Relaxed structures: Pbcn Mo2C(101) on I4/mmm Gd2BiO2(101)

2 cells of Mo2C(101) on 3 of Gd2BiO2(101), with [11-1] along [1-3-1]; the film is strained by +0.0% and −3.7% in the plane and +2.0% along its normal. The learned potential PET-MAD placed the film on the substrate, for up to three pairs of terminations. DFT then relaxed up to 6 Å on each side of the interface, with the rest of the substrate held and the rest of the film rigid, and the same atoms of each slab alone.

The interface (12 Bi, 28 C, 24 Gd, 56 Mo and 24 O atoms), relaxed in r2SCAN+rVV10:
144
Lattice="-5.8231 -7.029 0 5.8231 -7.029 0 0 0 40.32" pbc="T T F"
O -3.882 -7.663 7.099
O 0 -7.663 7.099
O 3.882 -7.663 7.099
Gd -1.939 -8.615 7.164
Gd 1.943 -8.615 7.164
Gd 0.002 -1.586 7.164
Bi -0.005 -11.106 8.449
Bi -1.946 -4.077 8.449
Bi 1.936 -4.077 8.449
O -1.942 -7.757 9.069
O 1.94 -7.757 9.069
O -0.001 -0.728 9.069
Gd -3.884 -6.709 9.223
Gd -0.002 -6.709 9.223
Gd 3.88 -6.709 9.223
Gd -1.942 -9.262 10.726
Gd 1.941 -9.262 10.726
Gd 0 -2.233 10.726
O -3.883 -8.133 10.933
O -0.001 -8.133 10.933
O 3.881 -8.133 10.933
Bi 0 -11.914 11.869
Bi -1.941 -4.885 11.869
Bi 1.941 -4.885 11.869
O -1.941 -8.667 12.802
O 1.941 -8.667 12.802
O 0 -1.638 12.802
Gd -3.882 -7.583 13.113
Gd 0 -7.583 13.113
Gd 3.882 -7.583 13.113
Gd -1.941 -10.287 14.356
Gd 1.941 -10.287 14.356
Gd 0 -3.258 14.356
O -3.882 -9.203 14.667
O 0 -9.203 14.667
O 3.882 -9.203 14.667
Bi -0.044 -12.958 15.585
Bi -1.935 -5.966 15.638
Bi 1.976 -5.926 15.604
O 1.917 -9.694 16.53
O 0.022 -2.681 16.537
O -1.933 -9.675 16.575
Gd -3.88 -8.594 16.771
Gd 0.008 -8.588 16.795
Gd 3.881 -8.63 16.804
Gd 1.905 -11.405 17.976
Gd 0.009 -4.355 18.011
Gd -1.915 -11.273 18.213
O -1.956 -3.338 18.239
O 0.004 -10.174 18.431
O 1.962 -3.18 18.397
Bi 5.499 -6.915 19.575
Bi 2.235 -6.875 19.657
O 2.013 -11.03 20.155
O -0.119 -3.783 20.224
Bi -1.811 -6.805 20.431
Gd -2.013 -2.602 20.37
Gd 1.553 -2.353 20.392
O -1.731 -10.964 20.629
Gd 0.258 -9.658 20.595
Mo -0.613 -11.993 22.143
Mo -0.385 -4.688 22.105
Mo 2.595 -4.606 22.145
Mo -3.414 -4.608 22.198
C 2.369 -9.582 22.348
C -4.772 -6.151 22.291
C 1.083 -6.015 22.26
C -3.266 -9.624 22.502
Mo 2.419 -7.578 22.608
Mo -0.393 -0.543 22.737
Mo -3.348 -7.58 22.783
Mo -0.331 -7.45 22.893
Mo 0.952 -2.667 23.822
Mo 0.932 -9.772 23.863
Mo -2.003 -2.771 23.878
Mo -1.945 -9.81 24.014
C -0.459 -11.283 24.119
C 3.856 -7.73 24.114
C -0.467 -4.176 24.076
C -1.907 -7.718 24.216
Mo 0.995 -12.731 24.427
Mo 3.828 -5.651 24.371
Mo -1.94 -5.61 24.422
Mo 0.97 -5.64 24.438
Mo -0.478 -0.818 25.63
Mo -3.356 -7.873 25.713
Mo 2.471 -7.89 25.679
Mo -0.426 -7.841 25.651
C 0.98 -9.342 25.921
C -3.363 -5.796 25.933
C 2.451 -5.805 25.936
C 0.968 -2.287 25.898
Mo -0.431 -10.852 26.234
Mo 2.486 -10.753 26.18
Mo -0.459 -3.767 26.183
Mo 2.464 -3.719 26.206
Mo -1.941 -5.971 27.445
Mo 3.882 -5.971 27.445
Mo -4.846 -5.922 27.411
Mo 0.977 -5.922 27.411
C -1.931 -10.93 27.705
C -0.443 -7.412 27.706
C 5.38 -7.412 27.706
C -1.931 -3.901 27.705
Mo -1.941 -8.857 27.957
Mo 0.977 -8.899 27.993
Mo 3.882 -8.857 27.957
Mo 0.977 -1.87 27.993
Mo -0.446 -11.047 29.189
Mo -3.339 -4.081 29.22
Mo 2.484 -4.081 29.22
Mo -0.446 -4.018 29.189
C 0.981 -12.525 29.507
C -3.372 -9.033 29.465
C 2.451 -9.033 29.465
C 0.981 -5.496 29.507
Mo -3.371 -6.962 29.727
Mo 2.452 -6.962 29.727
Mo -0.449 -6.973 29.761
Mo 5.374 -6.973 29.761
Mo -1.961 -9.208 31.008
Mo 3.862 -9.208 31.008
Mo 1.003 -9.124 30.995
Mo 1.003 -2.095 30.995
C -1.949 -7.126 31.238
C 3.874 -7.126 31.238
C -0.437 -10.643 31.258
C -0.437 -3.614 31.258
Mo -1.944 -5.061 31.469
Mo 3.879 -5.061 31.469
Mo 0.966 -12.151 31.594
Mo 0.966 -5.122 31.594
Mo -0.346 -7.378 32.536
Mo 5.477 -7.378 32.536
Mo -3.438 -7.19 32.683
Mo 2.386 -7.19 32.683
Mo 2.553 -10.195 33.114
C -3.309 -5.18 33.085
C 2.515 -5.18 33.085
Mo 2.553 -3.166 33.114
Mo -0.472 -10.041 33.163
Mo -0.472 -3.013 33.163
C 1.083 -8.71 33.334
C 1.083 -1.681 33.334

The strained slab of Pbcn Mo2C(101) alone (28 C and 56 Mo atoms), relaxed in r2SCAN+rVV10:
84
Lattice="-5.8231 -7.029 0 5.8231 -7.029 0 0 0 25.6" pbc="T T F"
C -4.714 -6.185 7.131
C 1.11 -6.185 7.131
Mo -0.472 -11.922 7.342
Mo -0.472 -4.894 7.342
C -3.286 -9.673 7.422
C 2.537 -9.673 7.421
Mo -3.294 -4.672 7.463
Mo 2.529 -4.672 7.463
Mo -3.385 -7.694 7.798
Mo 2.438 -7.694 7.798
Mo -0.275 -7.531 8.037
Mo -0.275 -0.502 8.037
Mo 0.973 -9.791 8.907
Mo 0.973 -2.762 8.907
Mo -1.912 -9.82 9.039
Mo -1.912 -2.791 9.039
C -0.432 -11.292 9.24
C -0.432 -4.263 9.24
C -1.942 -7.76 9.263
C 3.882 -7.76 9.263
Mo 1.016 -12.776 9.482
Mo -1.957 -5.678 9.491
Mo 1.016 -5.747 9.482
Mo 3.866 -5.678 9.491
Mo -0.435 -7.914 10.74
Mo -0.435 -0.885 10.74
Mo -3.338 -7.915 10.79
Mo 2.485 -7.915 10.79
C 1.007 -9.377 10.985
C -3.361 -5.834 11.029
C 2.462 -5.834 11.029
C 1.007 -2.349 10.985
Mo -0.428 -10.854 11.323
Mo 2.503 -10.784 11.299
Mo -0.428 -3.826 11.323
Mo 2.503 -3.755 11.299
Mo -4.828 -5.977 12.51
Mo -1.923 -6.025 12.544
Mo 0.995 -5.977 12.51
Mo 3.9 -6.025 12.544
C -1.913 -10.984 12.803
C -0.425 -7.467 12.805
C 5.398 -7.467 12.805
C -1.913 -3.955 12.803
Mo 0.995 -8.953 13.092
Mo -1.922 -8.911 13.056
Mo 3.901 -8.911 13.056
Mo 0.995 -1.924 13.092
Mo -0.428 -11.102 14.288
Mo -3.321 -4.136 14.318
Mo -0.428 -4.073 14.288
Mo 2.502 -4.136 14.318
C 0.999 -12.579 14.606
C -3.354 -9.087 14.563
C 2.469 -9.087 14.563
C 0.999 -5.55 14.606
Mo -3.353 -7.017 14.826
Mo 2.47 -7.017 14.826
Mo -0.431 -7.027 14.86
Mo 5.393 -7.027 14.86
Mo -1.942 -9.263 16.106
Mo 3.881 -9.263 16.106
Mo 1.022 -9.179 16.093
Mo 1.022 -2.15 16.093
C -1.93 -7.18 16.336
C 3.893 -7.18 16.336
C -0.419 -10.698 16.357
C -0.419 -3.669 16.357
Mo -1.926 -5.115 16.567
Mo 3.897 -5.115 16.567
Mo 0.984 -12.205 16.692
Mo 0.984 -5.176 16.692
Mo -0.328 -7.433 17.634
Mo -0.328 -0.404 17.634
Mo -3.419 -7.244 17.781
Mo 2.404 -7.244 17.781
Mo 2.571 -10.249 18.213
C -3.29 -5.235 18.184
C 2.533 -5.235 18.184
Mo 2.571 -3.22 18.213
Mo -0.454 -10.096 18.261
Mo -0.454 -3.067 18.261
C 1.102 -8.765 18.432
C 1.102 -1.736 18.432

The interface (12 Bi, 28 C, 24 Gd, 56 Mo and 24 O atoms), relaxed in r2SCAN+rVV10:
144
Lattice="-5.8231 -7.029 0 5.8231 -7.029 0 0 0 40.32" pbc="T T F"
O -0.004 -13.425 6.999
O -1.945 -6.396 6.999
O 1.937 -6.396 6.999
Gd -3.886 -5.473 7.448
Gd -0.004 -5.473 7.448
Gd 3.878 -5.473 7.448
Gd -1.944 -8.006 8.622
Gd 1.938 -8.006 8.622
Gd -0.003 -0.977 8.622
O -3.886 -6.992 8.896
O -0.004 -6.992 8.896
O 3.878 -6.992 8.896
Bi -0.016 -10.686 9.508
Bi -1.957 -3.657 9.508
Bi 1.925 -3.657 9.508
O -1.943 -7.515 10.736
O 1.939 -7.515 10.736
O -0.002 -0.486 10.736
Gd -3.885 -6.465 11.138
Gd -0.003 -6.465 11.138
Gd 3.879 -6.465 11.138
Gd -1.941 -9.215 12.248
Gd 1.941 -9.215 12.248
Gd 0 -2.186 12.248
O -3.882 -8.131 12.56
O 0 -8.131 12.56
O 3.882 -8.131 12.56
Bi 0 -11.914 13.493
Bi -1.941 -4.885 13.493
Bi 1.941 -4.885 13.493
O -1.941 -8.667 14.425
O 1.941 -8.667 14.425
O 0 -1.638 14.425
Gd -3.882 -7.583 14.737
Gd 0 -7.583 14.737
Gd 3.882 -7.583 14.737
Gd -1.924 -10.376 15.918
Gd 1.946 -10.347 15.948
Gd -0.006 -3.334 15.9
O -3.86 -9.286 16.227
O 0.003 -9.264 16.288
O 3.87 -9.24 16.266
Bi -1.932 -5.959 17.165
Bi 1.916 -6.058 17.328
Bi 0.06 -13.017 17.438
O -0.002 -2.769 18.071
O -1.937 -9.902 18.17
O 1.968 -9.855 18.218
Gd -3.888 -8.738 18.363
Gd 3.919 -8.682 18.417
Gd 0.011 -8.852 18.479
Gd 0.018 -4.42 19.605
Gd -2.08 -11.44 19.773
Gd 2.121 -11.42 19.793
O 1.822 -3.209 20.035
O -1.775 -3.205 20.078
Bi -1.865 -7.004 20.194
O -0.122 -10.244 20.527
Bi 1.902 -7.222 20.722
Bi -5.577 -7.105 20.769
Mo 1.4 -2.92 22.105
Mo -1.528 -2.785 22.135
Mo 1.25 -9.731 22.213
C 2.977 -4.215 22.247
Mo -1.397 -9.73 22.306
C -3.13 -4.173 22.254
C 4.217 -7.865 22.474
C -1.533 -7.752 22.501
Mo -1.685 -5.7 22.749
Mo 4.172 -5.845 22.767
Mo 1.368 -5.513 22.84
Mo -4.464 -5.662 22.932
Mo 2.698 -7.867 23.888
Mo -3.103 -7.821 23.883
Mo -0.181 -0.917 23.979
Mo -0.19 -7.847 24.058
C -0.216 -12.881 24.247
C 1.29 -9.344 24.222
C -0.183 -5.784 24.189
C 1.343 -2.324 24.154
Mo -0.192 -10.775 24.436
Mo 2.78 -3.787 24.393
Mo -3.055 -3.747 24.405
Mo -0.196 -3.71 24.397
Mo -4.519 -5.974 25.687
Mo -1.597 -5.948 25.732
Mo 1.333 -5.917 25.662
Mo 4.22 -5.964 25.757
C -3.068 -7.424 25.943
C 2.738 -7.422 25.945
C -1.596 -3.876 25.945
C -1.603 -10.915 25.953
Mo -1.573 -8.839 26.239
Mo 4.249 -8.842 26.224
Mo 1.324 -1.886 26.242
Mo 1.339 -8.92 26.28
Mo -3.076 -4.024 27.448
Mo 2.747 -4.024 27.448
Mo -0.17 -11.101 27.482
Mo -0.17 -4.072 27.482
C -0.161 -9.031 27.741
C -4.496 -5.514 27.743
C 1.327 -5.514 27.743
C -0.161 -2.002 27.741
Mo -3.076 -7.001 28.03
Mo -0.17 -6.959 27.994
Mo 2.747 -7.001 28.03
Mo 5.653 -6.959 27.994
Mo 1.324 -9.149 29.226
Mo 1.324 -2.12 29.226
Mo -1.569 -9.212 29.256
Mo -1.569 -2.183 29.256
C 2.751 -10.627 29.544
C -1.602 -7.135 29.501
C 4.221 -7.135 29.501
C 2.751 -3.598 29.544
Mo -1.601 -12.093 29.764
Mo 1.322 -12.104 29.798
Mo -1.601 -5.064 29.764
Mo 1.322 -5.074 29.798
Mo -0.191 -7.31 31.044
Mo -3.05 -7.226 31.031
Mo 2.773 -7.226 31.031
Mo -0.19 -0.281 31.044
C -0.178 -12.257 31.274
C 1.333 -8.745 31.295
C -0.178 -5.228 31.274
C 1.333 -1.716 31.295
Mo -0.174 -10.192 31.505
Mo -0.174 -3.163 31.505
Mo -3.087 -10.252 31.63
Mo 2.736 -10.252 31.63
Mo -4.399 -5.48 32.572
Mo 1.424 -5.48 32.572
Mo -1.667 -5.292 32.719
Mo 4.156 -5.292 32.719
C -1.538 -10.311 33.122
C -1.538 -3.282 33.122
Mo -1.5 -8.297 33.15
Mo 4.323 -8.297 33.15
Mo -4.525 -8.143 33.199
Mo 1.299 -8.143 33.199
C -2.969 -6.812 33.37
C 2.854 -6.812 33.37

The interface (12 Bi, 28 C, 24 Gd, 56 Mo and 24 O atoms), relaxed in r2SCAN+rVV10:
144
Lattice="-5.8231 -7.029 0 5.8231 -7.029 0 0 0 40.32" pbc="T T F"
Gd -1.939 -8.615 7.023
Gd 1.943 -8.615 7.023
O -3.882 -7.663 6.957
O 0 -7.663 6.957
O 3.882 -7.663 6.957
Gd 0.002 -1.586 7.023
Bi -0.005 -11.106 8.308
Bi -1.946 -4.077 8.308
Bi 1.936 -4.077 8.308
O -1.942 -7.757 8.928
O 1.94 -7.757 8.928
O -0.001 -0.728 8.928
Gd -3.884 -6.709 9.082
Gd -0.002 -6.709 9.082
Gd 3.88 -6.709 9.082
Gd -1.942 -9.262 10.584
Gd 1.941 -9.262 10.584
Gd 0 -2.233 10.584
O -3.883 -8.133 10.792
O -0.001 -8.133 10.792
O 3.881 -8.133 10.792
Bi 0 -11.914 11.727
Bi -1.941 -4.885 11.727
Bi 1.941 -4.885 11.727
O -1.941 -8.667 12.66
O 1.941 -8.667 12.66
O 0 -1.638 12.66
Gd -3.882 -7.583 12.971
Gd 0 -7.583 12.971
Gd 3.882 -7.583 12.971
Gd -1.941 -10.287 14.214
Gd 1.941 -10.287 14.214
Gd 0 -3.258 14.214
O -3.882 -9.203 14.526
O 0 -9.203 14.526
O 3.882 -9.203 14.526
Bi 0.01 -12.973 15.447
Bi -1.915 -5.933 15.442
Bi 1.923 -5.909 15.369
O -1.93 -9.691 16.419
O 1.952 -9.709 16.376
O -0.021 -2.66 16.421
Gd 3.869 -8.57 16.615
Gd -3.896 -8.626 16.684
Gd 0.025 -8.628 16.683
Gd 2.013 -11.416 17.834
Gd -1.939 -11.389 17.852
Gd -0.062 -4.282 18.033
O 0.105 -10.357 18.205
O 1.902 -3.274 18.217
O -1.994 -3.182 18.195
Bi -1.748 -7.088 19.439
Bi 1.822 -6.823 19.429
Bi -5.365 -6.778 19.826
O -1.917 -10.815 19.984
Gd 3.908 -9.155 20.167
Gd 0.111 -9.781 20.356
O -0.178 -3.464 20.35
Gd 1.898 -2.707 20.377
O 2.238 -10.657 20.642
Mo 3.713 -5.258 21.399
Mo -2.347 -5.136 21.5
C -2.189 -8.835 22.429
Mo -3.488 -7.222 22.38
Mo 2.337 -7.22 22.363
C 3.725 -8.764 22.535
Mo -0.643 -7.399 22.498
Mo 5.274 -7.315 22.549
C -0.575 -5.323 22.513
C -0.523 -12.239 22.595
Mo -0.529 -3.258 22.787
Mo 2.278 -10.235 22.858
Mo -0.717 -10.249 23.146
Mo 2.412 -3.309 23.235
Mo -2.135 -5.397 24.094
Mo 0.73 -12.489 24.219
Mo 0.697 -5.499 24.17
Mo 3.706 -5.462 24.158
C 0.875 -10.396 24.419
C -3.563 -6.879 24.428
C 2.245 -6.909 24.41
C 0.735 -3.398 24.41
Mo 3.692 -8.416 24.627
Mo -2.139 -8.336 24.687
Mo 0.747 -8.305 24.672
Mo 0.776 -1.296 24.665
Mo -0.628 -10.557 25.939
Mo 2.301 -10.507 25.894
Mo -0.633 -3.528 25.947
Mo 2.255 -3.543 25.905
C -0.656 -8.47 26.187
C -2.116 -4.968 26.198
C 3.719 -4.98 26.224
C -0.656 -1.457 26.173
Mo -0.615 -6.386 26.436
Mo 5.211 -6.417 26.444
Mo 2.274 -6.462 26.485
Mo -3.542 -6.439 26.506
Mo 0.781 -8.662 27.716
Mo -2.125 -8.614 27.683
Mo 3.698 -8.614 27.683
Mo 0.781 -1.633 27.716
C 2.279 -10.104 27.977
C -5.033 -6.592 27.976
C 0.791 -6.592 27.976
C 2.279 -3.075 27.977
Mo 0.781 -11.549 28.228
Mo 0.781 -4.52 28.228
Mo -2.124 -4.562 28.265
Mo 3.699 -4.562 28.265
Mo -3.541 -6.706 29.445
Mo 2.282 -6.706 29.445
Mo -0.6 -6.769 29.504
Mo 5.223 -6.769 29.504
C -0.655 -11.729 29.772
C -2.116 -8.186 29.76
C 3.707 -8.186 29.76
C -0.655 -4.7 29.772
Mo -3.558 -9.658 30.026
Mo -0.653 -9.663 29.984
Mo 2.265 -9.658 30.026
Mo -0.653 -2.634 29.984
Mo 0.78 -11.915 31.303
Mo -2.131 -4.875 31.32
Mo 0.78 -4.886 31.303
Mo 3.692 -4.875 31.32
C 0.792 -9.809 31.497
C 0.792 -2.78 31.497
C -3.575 -6.32 31.627
C 2.248 -6.32 31.627
Mo -5.038 -7.723 31.67
Mo 0.785 -7.723 31.67
Mo -2.145 -7.781 31.805
Mo 3.678 -7.781 31.805
Mo 2.446 -10.062 32.766
Mo 2.446 -3.033 32.766
Mo -0.637 -9.802 32.939
Mo -0.637 -2.773 32.939
Mo -0.573 -12.768 33.321
C -0.566 -7.777 33.272
Mo -0.573 -5.739 33.321
C -0.566 -0.748 33.272
C -1.992 -11.376 33.464
C -1.992 -4.347 33.464

The strained slab of Pbcn Mo2C(101) alone (28 C and 56 Mo atoms), relaxed in r2SCAN+rVV10:
84
Lattice="-5.8231 -7.029 0 5.8231 -7.029 0 0 0 25.6" pbc="T T F"
Mo -2.381 -5.217 6.9
Mo 3.442 -5.217 6.899
C -1.877 -8.828 7.578
C 3.946 -8.828 7.578
C -0.485 -12.314 7.666
Mo -3.367 -7.411 7.675
Mo 2.456 -7.411 7.675
C -0.485 -5.285 7.666
Mo -0.384 -7.403 7.777
Mo 5.439 -7.403 7.777
Mo -0.526 -10.301 8.259
Mo 2.619 -10.292 8.315
Mo -0.526 -3.272 8.259
Mo 2.619 -3.263 8.315
Mo 0.933 -12.54 9.289
Mo 0.933 -5.511 9.289
Mo -1.927 -5.503 9.369
Mo 3.896 -5.502 9.369
C 1.002 -10.46 9.64
C 1.002 -3.431 9.64
C -3.394 -6.963 9.673
C 2.429 -6.963 9.673
Mo -1.941 -8.44 9.927
Mo 0.923 -8.354 9.886
Mo 3.882 -8.44 9.927
Mo 0.923 -1.325 9.886
Mo -0.448 -10.612 11.146
Mo 2.449 -10.585 11.127
Mo -0.448 -3.583 11.146
Mo 2.449 -3.556 11.127
C -0.473 -8.54 11.426
C -0.473 -1.511 11.426
C -1.927 -5.023 11.453
C 3.896 -5.023 11.453
Mo -0.423 -13.489 11.675
Mo -3.367 -6.496 11.725
Mo -0.423 -6.46 11.675
Mo 2.456 -6.496 11.725
Mo -1.945 -8.673 12.917
Mo 3.878 -8.673 12.917
Mo 0.961 -8.721 12.951
Mo 0.961 -1.692 12.951
C 2.459 -10.163 13.212
C -4.853 -6.651 13.21
C 0.971 -6.651 13.21
C 2.459 -3.134 13.212
Mo -1.945 -11.65 13.499
Mo 0.961 -11.608 13.463
Mo -1.945 -4.621 13.499
Mo 0.961 -4.579 13.463
Mo -3.361 -6.765 14.679
Mo -0.42 -6.828 14.739
Mo 2.462 -6.765 14.679
Mo 5.403 -6.828 14.739
C -0.475 -11.788 15.006
C -1.936 -8.245 14.994
C 3.887 -8.245 14.994
C -0.475 -4.759 15.006
Mo -0.473 -9.722 15.219
Mo -0.473 -2.693 15.219
Mo -3.378 -9.717 15.26
Mo 2.445 -9.717 15.26
Mo 0.96 -11.974 16.537
Mo 0.96 -4.945 16.537
Mo -1.951 -4.934 16.555
Mo 3.872 -4.934 16.555
C 0.972 -9.868 16.731
C 0.972 -2.839 16.731
Mo -4.858 -7.782 16.904
Mo 0.965 -7.782 16.904
C -3.395 -6.379 16.861
C 2.428 -6.379 16.861
Mo -1.965 -7.84 17.039
Mo 3.858 -7.84 17.039
Mo -3.197 -10.121 18
Mo 2.626 -10.121 18
Mo -0.457 -9.861 18.173
Mo -0.457 -2.832 18.173
C -0.386 -7.836 18.506
C -0.386 -0.807 18.506
Mo -0.393 -12.827 18.555
Mo -0.393 -5.798 18.555
C -1.812 -11.435 18.698
C -1.813 -4.406 18.698
